Relaxed structures from a DFT study of these cases:
- Fe on Ga's site with added H near the interface of amorphous Al2O3 on amorphous InGaZnO4
- Fe on Ga's site near the interface of amorphous Al2O3 on amorphous InGaZnO4

They can include metastable forms and reference structures, such as a clean host or a free molecule. Learned potentials proposed many of the starting structures, and made any amorphous part.

A periodic cell (Al52FeGa19In20O158Zn20, charge +3), relaxed in r2SCAN:
270
Lattice="11 0 0 0 11 0 0 0 25.6374" pbc="T T T"
O 7.569 9.487 0.222
O 0.265 9.914 0.232
Ga 8.288 3.76 0.279
In 2.581 3.96 0.505
O 5.693 7.192 0.649
Zn 6.931 0.247 0.694
Zn 3.53 0.552 0.672
In 9.404 9.092 1.045
Ga 5.691 5.309 1.075
O 8.975 5.32 1.1
In 3.575 7.526 1.083
O 1.391 7.728 1.142
O 5.841 3.24 1.17
In 10.963 6.145 1.171
O 3.839 5.394 1.347
O 9.103 2.73 1.616
Zn 0.021 2.893 1.634
O 3.329 9.842 1.624
O 0.392 0.967 1.731
O 3.077 2.203 1.662
Zn 1.451 9.655 1.83
O 0.94 4.479 2.192
O 5.821 0.302 2.38
O 8.772 10.627 2.447
O 9.637 7.551 2.531
Ga 5.782 2.14 2.572
O 6.396 5.572 2.865
Zn 8.446 5.83 2.952
Ga 10.349 0.312 3.078
O 4.303 7.72 3.093
Ga 2.844 2.043 3.46
Zn 8.859 2.893 3.517
O 0.384 9.742 3.492
In 4.263 9.908 3.506
O 1.03 6.713 3.719
O 7.151 2.136 3.821
O 4.593 2.722 3.901
Zn 4.965 4.731 3.949
Ga 1.331 4.878 3.993
Ga 10.725 7.993 3.967
In 7.355 10.941 4.11
O 9.378 4.569 4.25
Zn 2.85 7.135 4.221
O 2.935 0.41 4.263
In 6.04 7.342 4.28
O 1.628 3.025 4.379
O 10.104 1.488 4.479
O 6.005 9.41 4.51
O 3.203 5.219 4.61
O 7.941 6.905 4.978
Zn 1.571 10.213 5.016
O 2.914 8.842 5.103
Ga 5.747 2.474 5.479
O 6.176 4.292 5.53
O 8.749 10.08 5.456
Zn 0.156 2.961 5.678
O 10.66 8.154 5.777
O 6.624 0.955 5.943
O 0.861 4.93 5.945
In 8.309 5.005 5.951
O 5.093 6.841 6.14
In 9.758 0.567 6.449
In 2.812 4.125 6.449
In 8.661 8.248 6.538
O 4.188 2.431 6.623
Zn 0.285 6.565 6.744
O 0.827 10.791 6.725
In 3.856 8.302 6.87
Zn 2.788 0.972 6.992
O 9.748 2.652 7.041
O 1.545 2.564 7.206
O 4.184 10.422 7.248
Zn 5.692 5.379 7.314
O 9.387 6.326 7.393
O 1.732 7.706 7.635
In 6.38 10.824 7.615
O 7.437 4.412 7.775
O 7.069 8.831 7.776
Ga 0.827 9.331 7.869
O 8.446 0.428 8.121
O 4.055 4.562 8.167
In 8.079 2.546 8.523
Ga 4.423 2.679 8.58
O 10.152 9.099 8.65
O 6.074 1.835 8.692
In 0.207 3.072 8.762
Zn 8.514 5.522 9.014
O 4.185 8.321 8.955
O 3.338 1.15 9.075
Ga 3.891 10.236 9.129
O 6.024 6.083 9.286
O 1.98 9.793 9.353
O 10.938 1.178 9.594
Zn 2.266 7.725 9.619
In 6.268 8.128 9.557
O 9.411 3.823 9.679
O 5.681 10.297 9.851
In 9.383 10.914 9.949
O 1.625 3.986 10.003
Zn 1.664 0.586 10.051
Ga 10.042 7.948 10.132
Ga 4.665 5.222 10.159
O 8.389 7.091 10.23
O 4.482 3.382 10.429
O 0.546 6.966 10.416
Zn 6.117 1.166 10.569
O 8.054 1.454 10.577
O 3.381 6.573 10.741
Ga 2.796 3.08 11.186
O 9.801 9.396 11.316
In 0.926 5.268 11.589
O 2.168 1.442 11.683
In 9.139 2.766 11.746
O 3.396 9.13 11.902
O 5.27 5.842 11.992
Zn 7.946 6.328 11.999
Fe 4.261 7.321 12.051
O 5.762 8.278 12.074
O 5.201 1.111 12.233
O 10.915 3.562 12.31
O 8.122 4.534 12.393
Zn 4.963 10.231 12.429
O 2.701 4.357 12.512
O 10.096 0.979 12.785
Ga 0.903 1.308 13.004
Ga 9.815 9.079 13.129
O 8.335 7.83 13.211
Ga 2.17 9.214 13.258
O 3.43 7.088 13.405
O 0.548 8.285 13.405
Zn 4.258 4.727 13.471
Ga 5.924 1.975 13.646
O 0.308 5.649 13.595
O 7.772 2.166 13.698
Ga 6.726 8.375 13.883
O 1.571 10.816 13.9
O 5.845 3.799 13.956
Al 7.727 4.045 14.046
Al 0.02 3.981 14.119
O 6.248 10.129 14.057
O 0.99 2.509 14.334
Al 0.559 6.983 14.641
O 9.517 9.938 14.689
In 9.304 1.07 14.807
O 9.386 3.727 14.865
O 3.107 9.127 14.942
O 7.466 5.597 14.995
O 5.313 1.421 15.34
O 4.144 5.678 15.347
O 5.697 7.58 15.254
Al 3.686 7.488 15.438
O 2.003 6.734 15.562
Al 2.024 10.42 15.643
O 10.213 7.238 15.713
Al 6.179 10.905 15.662
O 3.091 3.402 15.787
Al 5.848 5.675 15.833
O 0.668 4.278 16.006
Al 1.415 2.506 16.071
Al 2.435 5.031 16.061
Al 8.629 6.483 16.074
O 7.807 0.31 16.213
Al 9.848 8.982 16.198
O 2.291 1 16.284
O 8.147 8.245 16.302
O 0.548 9.631 16.323
Al 4.605 2.736 16.389
O 10.551 1.864 16.483
Al 9.779 3.536 16.688
O 5.773 4.074 16.733
O 5.513 9.719 16.777
Al 6.521 8.211 16.962
O 8.903 5.114 17.187
O 8.071 2.774 17.269
O 3.914 7.659 17.302
O 6.648 6.381 17.364
Al 7.271 4.282 17.648
O 2.765 10.139 17.609
Al 7.883 1.117 17.788
O 2.484 5.23 17.822
O 4.315 1.939 17.915
Al 4.215 9.3 17.891
O 1.553 2.588 18.028
Al 1.024 9.584 18.034
Al 2.656 1.061 18.126
Al 2.717 6.863 18.386
O 10.144 9.09 18.402
O 10.326 3.505 18.491
O 6.47 0.495 18.643
Al 10.891 1.77 18.614
O 1.361 7.952 18.551
O 9.332 0.783 18.732
Al 1.153 4.291 18.652
O 6.739 8.487 18.722
O 0.902 0.193 18.787
O 0.115 5.739 18.88
Al 9.451 5.035 19.218
Al 7.196 6.765 19.164
Al 10.687 7.431 19.233
O 7.466 4.743 19.34
O 8.943 6.837 19.301
Al 5.122 1.504 19.471
Al 9.47 10.267 19.618
O 4.549 9.325 19.651
Al 6.38 9.953 19.821
O 3.35 0.868 19.857
O 3.453 6.724 19.969
O 1.873 4.234 20.342
O 0.456 1.9 20.412
O 5.989 2.795 20.448
O 5.938 6.377 20.357
O 8.003 10.159 20.51
Al 0.983 0.183 20.689
Al 6.138 4.612 20.808
Al 4.845 7.749 20.781
O 2.082 9.752 20.83
O 5.566 0.345 20.884
O 9.762 4.706 20.94
O 0.115 7.471 20.967
O 10.472 10.304 21.024
Al 3.765 10.474 20.958
Al 2.944 5.455 21.08
Al 1.284 2.98 21.475
O 6.206 8.775 21.462
O 4.37 4.558 21.647
Al 6.596 1.655 21.825
Al 0.042 5.769 21.819
Al 1.672 8.185 21.775
O 3.606 8.242 22.021
O 1.803 6.286 22.145
Al 7.594 9.614 22.149
O 8.26 2.339 22.248
O 7.181 4.852 22.305
Al 8.86 4.185 22.393
O 0.987 0.464 22.501
O 2.682 2.445 22.494
O 0.433 3.976 22.63
Al 10.604 10.233 22.846
O 3.863 10.933 22.762
Al 4.131 3.353 22.928
O 6.989 0.104 23.013
O 9.07 9.076 22.982
O 5.603 2.385 23.134
O 9.777 5.946 23.082
Al 2.452 0.843 23.299
O 0.766 8.854 23.264
O 5.022 6.446 23.587
Al 6.576 5.768 23.708
Al 4.143 7.918 23.65
Al 9.277 7.464 23.769
Al 5.346 10.84 23.753
Al 8.697 1.712 23.868
O 9.998 0.527 24.166
O 9.311 3.546 24.199
O 7.577 7.174 24.195
Al 0.102 3.933 24.331
O 5.358 9.132 24.253
O 4.054 3.475 24.692
O 2.824 8.055 24.775
O 2.133 0.525 24.959
Al 5.707 2.644 25.028
Al 1.04 8.398 25.012
O 6.694 4.62 25.097
O 5.197 0.813 25.248
O 7.509 1.962 25.193
O 0.998 5.148 25.217
O 10.269 7.658 25.232
Al 6.556 8.23 25.202
O 0.578 2.573 25.34
Al 0.427 0.743 25.49

A periodic cell (Al52FeGa19In20O158Zn20, charge +3), relaxed in r2SCAN:
270
Lattice="11 0 0 0 11 0 0 0 25.6374" pbc="T T T"
O 7.572 9.484 0.225
O 0.268 9.912 0.234
Ga 8.29 3.757 0.281
In 2.583 3.956 0.51
O 5.695 7.189 0.65
Zn 6.937 0.246 0.698
Zn 3.534 0.549 0.676
In 9.408 9.091 1.046
Ga 5.692 5.306 1.075
O 8.977 5.317 1.101
In 3.576 7.522 1.087
O 1.393 7.726 1.145
O 5.842 3.238 1.171
In 10.966 6.141 1.173
O 3.841 5.39 1.351
O 9.104 2.726 1.618
Zn 0.022 2.888 1.637
O 3.33 9.842 1.63
O 0.394 0.963 1.735
O 3.079 2.199 1.667
Zn 1.453 9.654 1.833
O 0.941 4.473 2.192
O 5.824 0.301 2.382
O 8.774 10.627 2.445
O 9.64 7.547 2.53
Ga 5.782 2.138 2.572
O 6.397 5.569 2.864
Zn 8.447 5.828 2.952
Ga 10.351 0.307 3.084
O 4.303 7.718 3.095
Ga 2.845 2.036 3.465
Zn 8.864 2.888 3.519
O 0.387 9.738 3.495
In 4.26 9.905 3.515
O 1.034 6.707 3.715
O 7.151 2.139 3.823
O 4.595 2.719 3.903
Zn 4.962 4.729 3.942
Ga 1.328 4.873 3.995
Ga 10.73 7.987 3.964
In 7.358 10.94 4.109
O 9.387 4.566 4.246
Zn 2.855 7.127 4.225
O 2.932 0.407 4.279
In 6.041 7.342 4.278
O 1.628 3.021 4.381
O 10.106 1.484 4.483
O 6.009 9.408 4.507
O 3.202 5.21 4.607
O 7.943 6.898 4.972
Zn 1.566 10.2 5.03
O 2.913 8.834 5.106
O 8.761 10.079 5.445
Ga 5.753 2.474 5.477
O 6.178 4.294 5.525
Zn 0.16 2.951 5.681
O 10.663 8.142 5.773
O 6.633 0.956 5.943
In 8.324 5.003 5.949
O 0.862 4.927 5.95
O 5.08 6.837 6.126
In 2.812 4.118 6.446
In 9.762 0.558 6.455
In 8.666 8.246 6.526
O 4.197 2.429 6.622
O 0.823 10.777 6.74
Zn 0.291 6.565 6.755
In 3.851 8.295 6.876
Zn 2.798 0.968 6.984
O 9.757 2.644 7.045
O 1.552 2.554 7.206
O 4.177 10.419 7.242
Zn 5.696 5.371 7.288
O 9.388 6.326 7.396
In 6.382 10.828 7.614
O 1.732 7.707 7.653
O 7.061 8.831 7.734
O 7.447 4.4 7.764
Ga 0.827 9.331 7.903
O 8.452 0.42 8.128
O 4.057 4.561 8.158
In 8.088 2.538 8.524
Ga 4.431 2.681 8.579
O 6.082 1.839 8.694
O 10.148 9.09 8.669
In 0.212 3.067 8.764
Zn 8.505 5.521 9.014
O 4.19 8.321 8.961
O 3.349 1.151 9.078
Ga 3.897 10.236 9.124
O 6.026 6.089 9.222
O 1.989 9.794 9.376
In 6.289 8.133 9.522
O 10.947 1.171 9.594
Zn 2.271 7.717 9.641
O 9.414 3.824 9.676
O 5.699 10.301 9.817
O 1.627 3.992 9.998
In 9.389 10.912 9.965
Zn 1.678 0.597 10.058
Ga 4.683 5.235 10.128
Ga 10.008 7.927 10.148
O 8.339 7.09 10.226
O 4.495 3.399 10.425
O 0.534 6.967 10.423
Zn 6.125 1.156 10.57
O 8.06 1.456 10.581
O 3.418 6.571 10.755
Ga 2.807 3.098 11.184
O 9.777 9.38 11.326
In 0.917 5.268 11.59
O 2.179 1.461 11.686
In 9.135 2.786 11.746
O 5.418 5.902 11.919
O 3.4 9.106 11.926
Zn 7.648 6.304 11.958
Fe 4.323 7.345 12.041
O 5.786 8.338 12.072
O 5.207 1.109 12.236
O 10.924 3.557 12.31
O 8.129 4.543 12.395
O 2.723 4.39 12.492
Zn 4.96 10.238 12.465
O 10.094 0.998 12.783
Ga 0.902 1.324 12.998
Ga 9.781 9.019 13.129
O 8.303 7.783 13.204
Ga 2.15 9.218 13.256
O 3.561 7.044 13.419
O 0.542 8.273 13.405
Zn 4.259 4.757 13.48
Ga 5.922 1.988 13.648
O 0.329 5.64 13.602
O 7.768 2.171 13.716
O 5.842 3.816 13.936
Ga 6.75 8.396 13.926
O 1.568 10.823 13.895
Al 7.734 4.052 14.044
Al 0.023 3.98 14.12
O 6.248 10.14 14.082
O 1.003 2.517 14.336
Al 0.563 6.976 14.644
O 9.503 9.921 14.672
In 9.303 1.06 14.801
O 9.392 3.737 14.867
O 3.095 9.118 14.934
O 7.46 5.59 15.01
O 5.317 1.433 15.346
O 5.699 7.585 15.273
O 4.15 5.674 15.38
Al 3.695 7.489 15.443
O 2.012 6.731 15.554
Al 2.02 10.421 15.64
O 10.214 7.237 15.712
Al 6.181 10.919 15.684
O 3.092 3.403 15.795
Al 5.852 5.674 15.855
O 0.668 4.277 16.02
Al 1.416 2.505 16.073
Al 2.437 5.031 16.07
Al 8.632 6.477 16.072
O 7.817 0.305 16.223
Al 9.843 8.982 16.188
O 2.293 0.998 16.284
O 8.143 8.241 16.296
O 0.539 9.637 16.32
Al 4.604 2.74 16.398
O 10.553 1.861 16.478
Al 9.786 3.536 16.687
O 5.778 4.069 16.744
O 5.514 9.725 16.79
Al 6.521 8.213 16.973
O 8.907 5.114 17.193
O 8.079 2.773 17.272
O 3.913 7.663 17.308
O 6.648 6.382 17.379
O 2.76 10.137 17.607
Al 7.279 4.277 17.656
Al 7.892 1.117 17.794
O 2.485 5.232 17.829
O 4.315 1.934 17.919
Al 4.211 9.303 17.897
O 1.555 2.584 18.032
Al 1.018 9.584 18.033
Al 2.656 1.058 18.129
Al 2.719 6.865 18.391
O 10.144 9.089 18.409
O 10.33 3.503 18.494
O 1.361 7.952 18.55
O 6.476 0.499 18.647
Al 10.895 1.77 18.621
O 9.338 0.783 18.74
Al 1.154 4.289 18.654
O 6.749 8.49 18.729
O 0.904 0.191 18.791
O 0.117 5.739 18.886
Al 9.454 5.033 19.222
Al 7.2 6.766 19.171
Al 10.689 7.43 19.237
O 7.471 4.74 19.347
O 8.946 6.835 19.31
Al 5.124 1.503 19.474
Al 9.473 10.265 19.624
O 4.553 9.325 19.655
Al 6.385 9.954 19.825
O 3.351 0.865 19.86
O 3.455 6.725 19.973
O 1.876 4.232 20.344
O 0.46 1.897 20.417
O 5.941 6.377 20.362
O 5.99 2.794 20.451
O 8.006 10.162 20.517
Al 0.987 0.18 20.693
Al 6.142 4.611 20.812
Al 4.849 7.749 20.786
O 2.086 9.749 20.834
O 5.569 0.345 20.887
O 9.767 4.702 20.944
O 0.12 7.468 20.97
O 10.477 10.301 21.029
Al 3.768 10.473 20.963
Al 2.947 5.454 21.082
Al 1.289 2.978 21.478
O 6.209 8.775 21.466
O 4.373 4.557 21.651
Al 6.598 1.654 21.828
Al 0.046 5.766 21.823
Al 1.676 8.183 21.779
O 3.609 8.24 22.026
O 1.806 6.284 22.149
O 8.263 2.337 22.25
Al 7.597 9.614 22.154
O 7.185 4.85 22.308
Al 8.863 4.182 22.396
O 0.991 0.461 22.505
O 2.686 2.442 22.496
O 0.438 3.974 22.634
Al 10.608 10.23 22.85
O 3.867 10.931 22.766
Al 4.134 3.352 22.931
O 6.993 0.104 23.018
O 9.073 9.074 22.986
O 5.606 2.385 23.137
O 9.78 5.944 23.085
Al 2.456 0.841 23.304
O 0.769 8.852 23.267
O 5.025 6.444 23.59
Al 6.58 5.765 23.71
Al 4.147 7.915 23.655
Al 9.28 7.462 23.772
Al 5.349 10.838 23.757
Al 8.698 1.707 23.87
O 10.001 0.524 24.17
O 9.314 3.542 24.201
O 7.58 7.171 24.198
Al 0.105 3.93 24.334
O 5.361 9.13 24.256
O 4.055 3.473 24.696
O 2.827 8.053 24.779
O 2.137 0.523 24.963
Al 5.709 2.641 25.03
Al 1.043 8.395 25.015
O 6.696 4.618 25.098
O 7.511 1.96 25.196
O 1.001 5.145 25.219
O 10.272 7.655 25.235
Al 6.559 8.228 25.206
O 5.2 0.811 25.252
O 0.581 2.57 25.343
Al 0.431 0.74 25.494

A periodic cell (Al52FeGa19In20O158Zn20, charge +4, net moment 1 μB), relaxed in r2SCAN:
270
Lattice="11 0 0 0 11 0 0 0 25.6374" pbc="T T T"
Ga 8.333 3.713 0.081
O 7.614 9.438 0.17
O 0.283 9.876 0.246
In 2.647 3.985 0.534
Zn 3.5 0.545 0.706
O 5.788 7.167 0.698
Zn 6.823 0.035 0.845
In 9.436 9.048 1.04
Ga 5.742 5.282 1.114
In 3.645 7.531 1.096
O 1.441 7.707 1.141
O 5.804 3.191 1.183
O 9.042 5.197 1.169
In 0.045 6.122 1.194
O 3.893 5.404 1.365
Zn 0.128 2.869 1.583
O 9.166 3.002 1.613
O 3.349 9.814 1.626
O 0.263 0.954 1.687
O 2.994 2.192 1.668
Zn 1.474 9.615 1.845
O 0.99 4.456 2.195
O 5.753 0.271 2.442
O 8.737 10.576 2.438
O 9.654 7.49 2.513
Ga 5.832 2.118 2.605
O 6.435 5.528 2.896
Zn 8.459 5.822 3.041
Ga 10.317 0.262 3.091
O 4.328 7.704 3.113
Ga 2.855 2.031 3.483
O 0.372 9.71 3.475
In 4.255 9.88 3.548
Zn 8.911 2.889 3.566
O 1.051 6.694 3.683
O 7.252 2.046 3.755
O 4.619 2.681 3.918
Zn 4.997 4.706 3.992
Ga 1.351 4.865 4.002
Ga 10.733 7.952 3.966
O 2.899 0.375 4.226
Zn 2.871 7.112 4.243
In 7.361 10.911 4.165
O 9.41 4.56 4.298
In 6.047 7.326 4.323
O 1.643 3.015 4.41
O 10.121 1.463 4.473
O 6.01 9.387 4.544
O 3.22 5.194 4.609
O 7.949 6.876 5.006
Zn 1.557 10.179 5.021
O 2.915 8.82 5.123
O 8.773 10.084 5.492
Ga 5.67 2.45 5.56
O 6.188 4.231 5.553
Zn 0.132 2.977 5.686
O 10.659 8.13 5.763
O 6.566 0.934 5.94
O 0.859 4.939 5.933
In 8.323 4.971 6.005
O 5.064 6.82 6.154
In 2.776 4.098 6.442
In 9.761 0.586 6.488
In 8.675 8.245 6.58
O 4.118 2.398 6.657
O 0.835 10.787 6.727
Zn 0.284 6.559 6.766
In 3.839 8.278 6.919
O 9.688 2.686 7.016
Zn 2.71 0.939 7.063
O 1.49 2.566 7.221
Zn 5.689 5.393 7.346
O 4.156 10.383 7.296
O 9.4 6.317 7.419
O 1.721 7.703 7.636
In 6.347 10.805 7.636
O 7.412 4.449 7.827
O 7.043 8.809 7.787
Ga 0.807 9.326 7.878
O 8.403 0.444 8.125
O 4.004 4.554 8.146
In 8.039 2.564 8.534
Ga 4.371 2.656 8.617
O 10.106 9.098 8.599
O 6.034 1.839 8.688
In 0.189 3.091 8.79
O 4.148 8.285 9.036
O 3.304 1.121 9.094
Zn 8.533 5.525 9.052
Ga 3.865 10.198 9.186
O 5.899 6.092 9.325
O 1.936 9.773 9.368
O 10.912 1.151 9.504
Zn 2.197 7.697 9.635
In 6.272 8.11 9.596
O 9.4 3.821 9.686
O 5.676 10.29 9.859
O 1.632 3.975 10.012
Ga 4.428 5.247 9.996
In 9.337 10.948 9.964
Zn 1.615 0.569 10.051
Ga 9.993 7.972 10.103
O 8.339 7.109 10.233
O 4.422 3.422 10.43
O 0.454 6.948 10.379
Zn 6.096 1.17 10.567
O 8.023 1.498 10.572
O 3.133 6.424 10.785
Ga 2.769 3.061 11.236
O 9.762 9.416 11.29
In 0.998 5.305 11.589
O 2.136 1.416 11.668
In 9.127 2.801 11.744
O 3.42 9.14 11.82
Fe 4.238 7.342 11.983
O 5.165 5.921 12.06
Zn 8.114 6.38 12.058
O 5.166 1.125 12.222
O 5.797 8.326 12.153
O 10.933 3.553 12.285
O 8.124 4.576 12.395
Zn 5.016 10.234 12.422
O 2.646 4.272 12.608
O 10.06 0.959 12.738
Ga 0.868 1.285 12.975
Ga 9.842 9.166 13.119
Ga 2.231 9.161 13.237
O 8.395 7.873 13.261
O 3.314 7.205 13.404
O 0.547 8.317 13.361
Zn 4.211 4.765 13.498
Ga 5.9 2.003 13.622
O 0.247 5.662 13.559
O 7.751 2.194 13.657
O 1.571 10.788 13.828
Ga 6.738 8.409 13.865
O 5.822 3.825 13.952
Al 7.7 4.061 14.032
Al 0.015 3.974 14.079
O 6.291 10.173 14.075
O 0.879 2.431 14.362
Al 0.554 7.007 14.576
O 9.528 10.012 14.691
In 9.306 1.147 14.79
O 9.373 3.7 14.853
O 7.467 5.615 14.987
O 3.131 9.193 14.959
O 5.313 1.45 15.324
O 5.712 7.602 15.254
O 4.126 5.701 15.366
Al 3.685 7.514 15.353
O 1.988 6.76 15.521
Al 1.995 10.457 15.559
O 10.24 7.29 15.683
Al 6.203 10.95 15.663
O 3.066 3.426 15.802
Al 5.838 5.707 15.815
O 0.646 4.295 15.938
Al 2.393 5.059 16.042
Al 8.664 6.525 15.998
Al 1.409 2.518 16.07
O 7.822 0.402 16.222
Al 9.854 9.024 16.172
O 2.281 0.999 16.277
O 8.161 8.263 16.291
O 0.555 9.675 16.3
Al 4.615 2.778 16.352
O 10.564 1.92 16.579
Al 9.826 3.625 16.674
O 5.791 4.1 16.719
O 5.555 9.758 16.796
Al 6.535 8.227 16.944
O 8.953 5.199 17.152
O 8.127 2.866 17.32
O 3.907 7.694 17.266
O 6.642 6.39 17.377
Al 7.302 4.382 17.607
O 2.774 10.163 17.685
Al 7.911 1.201 17.791
O 2.308 5.291 17.818
O 4.335 1.954 17.87
Al 4.232 9.325 17.867
O 1.585 2.602 18.04
Al 1.034 9.595 17.996
Al 2.68 1.07 18.101
Al 2.717 6.902 18.331
O 1.279 7.894 18.431
O 10.115 9.127 18.367
O 10.425 3.662 18.495
Al 10.914 1.809 18.565
O 6.51 0.55 18.667
O 6.785 8.503 18.719
O 0.886 0.19 18.789
O 9.338 0.865 18.775
Al 1.197 4.267 18.788
Al 7.22 6.781 19.148
Al 10.665 7.493 19.236
O 7.474 4.78 19.332
O 8.985 6.808 19.329
Al 5.136 1.553 19.419
Al 9.415 4.988 19.379
O 0.178 5.748 19.626
O 4.598 9.373 19.644
Al 9.496 10.317 19.588
O 3.398 0.932 19.846
Al 6.426 9.981 19.796
O 3.517 6.739 19.88
O 0.499 1.921 20.393
O 5.953 2.853 20.434
O 2.065 4.128 20.36
O 5.985 6.418 20.384
O 8.044 10.166 20.516
Al 1.031 0.205 20.662
Al 4.865 7.783 20.743
Al 6.116 4.662 20.81
O 5.609 0.386 20.906
O 0.139 8.068 20.876
O 2.192 9.83 20.867
Al 3.843 10.564 20.943
O 9.631 4.373 21.021
Al 2.966 5.512 21.032
O 10.527 10.288 20.999
Al 1.418 2.898 21.487
O 6.206 8.811 21.466
Al 0.053 5.499 21.631
O 4.371 4.626 21.701
Al 6.513 1.722 21.769
Al 1.75 8.28 21.797
O 1.66 6.404 21.853
O 3.632 8.128 22.032
Al 7.637 9.553 22.128
O 8.193 2.153 22.311
O 7.141 4.753 22.32
Al 8.716 3.902 22.41
O 0.995 0.502 22.491
O 2.783 2.372 22.511
O 0.613 3.985 22.595
O 9.96 6.182 22.78
Al 10.652 10.213 22.84
O 3.908 10.882 22.784
O 9.12 9.076 22.949
Al 4.159 3.372 22.954
O 7.064 -0.001 23.144
O 5.604 2.347 23.157
Al 2.479 0.79 23.317
O 0.85 8.905 23.295
Al 6.639 5.723 23.724
O 5.093 6.415 23.679
Al 9.376 7.463 23.701
Al 4.184 7.858 23.665
Al 8.382 1.16 23.81
Al 5.357 10.768 23.806
O 9.946 0.393 24.142
O 9.338 3.847 24.117
O 7.674 7.116 24.167
Al 0.133 3.934 24.275
O 5.389 9.068 24.275
O 4.083 3.456 24.715
O 2.86 7.999 24.776
O 2.118 0.505 24.972
Al 1.081 8.371 25.023
Al 5.709 2.588 25.071
O 6.726 4.597 25.127
O 7.551 1.948 25.178
O 1.051 5.093 25.225
O 10.312 7.601 25.223
Al 6.615 8.146 25.176
O 5.222 0.756 25.29
O 0.452 2.515 25.258
Al 0.38 0.705 25.463
